Relaxed surfaces of LaGaOSe2 (Pca21)

Miller indices refer to the conventional cell with roughly a = 6.0 Å, b = 12.4 Å, c = 6.0 Å. A slab's termination, or an adsorbate's site, needn't be the most stable one. Unless it was free, the lattice is the bulk crystal's, which may come from another functional.

A (100) slab (12 Ga, 12 La, 12 O and 24 Se atoms), relaxed in r2SCAN+rVV10 with the first 28 atoms held:
60
Lattice="5.9479 0 0 0 12.1974 0 0 0 33.6167" pbc="T T F"
Ga 5.367 4.863 13.353
Se 2.958 5.046 13.683
La 2.953 1.176 13.811
Se 2.968 9.512 13.783
La 5.927 11.021 13.842
Se 5.942 2.686 13.87
Se 5.932 7.152 13.97
Ga 2.394 7.335 14.3
O 1.448 0.017 15.314
O 4.422 0.017 15.321
Ga 5.367 7.335 16.335
Se 2.958 7.152 16.665
La 5.927 1.176 16.824
Se 2.968 2.686 16.765
La 2.953 11.021 16.793
Se 5.942 9.512 16.852
Se 5.932 5.046 16.952
Ga 2.394 4.863 17.282
O 1.448 12.18 18.295
O 4.422 12.18 18.303
Ga 5.367 4.863 19.316
Se 2.958 5.046 19.646
Se 2.968 9.512 19.747
La 2.953 1.176 19.774
Se 5.942 2.686 19.833
La 5.927 11.021 19.806
Se 5.932 7.152 19.934
Ga 2.394 7.335 20.264
Se 2.951 9.716 7.64
Se 0.006 7.075 7.733
La 5.906 10.844 8.335
Ga 2.083 7.79 8.442
O 1.31 12.034 9.525
O 4.556 12.072 9.506
Ga 5.39 7.161 10.065
Se 3.011 6.986 10.486
Se 2.951 2.624 10.647
La 2.951 11.06 10.846
La 5.926 1.174 10.914
Se 0.034 9.271 10.911
Se 5.924 4.947 10.955
Ga 2.371 4.732 11.308
O 1.443 12.182 12.382
O 4.435 12.17 12.382
O 1.461 0.027 21.234
O 4.417 0.016 21.235
Ga 5.345 7.465 22.309
Se 3.008 2.927 22.705
Se 2.95 7.25 22.662
La 2.952 11.024 22.703
La 5.925 1.137 22.77
Se 5.925 9.574 22.97
Se 0.037 5.212 23.131
Ga 2.416 5.036 23.552
O 1.582 0.126 24.111
O 4.284 0.163 24.092
Ga 5.057 4.408 25.175
La 2.932 1.354 25.282
Se 2.98 5.122 25.884
Se 5.925 2.482 25.977
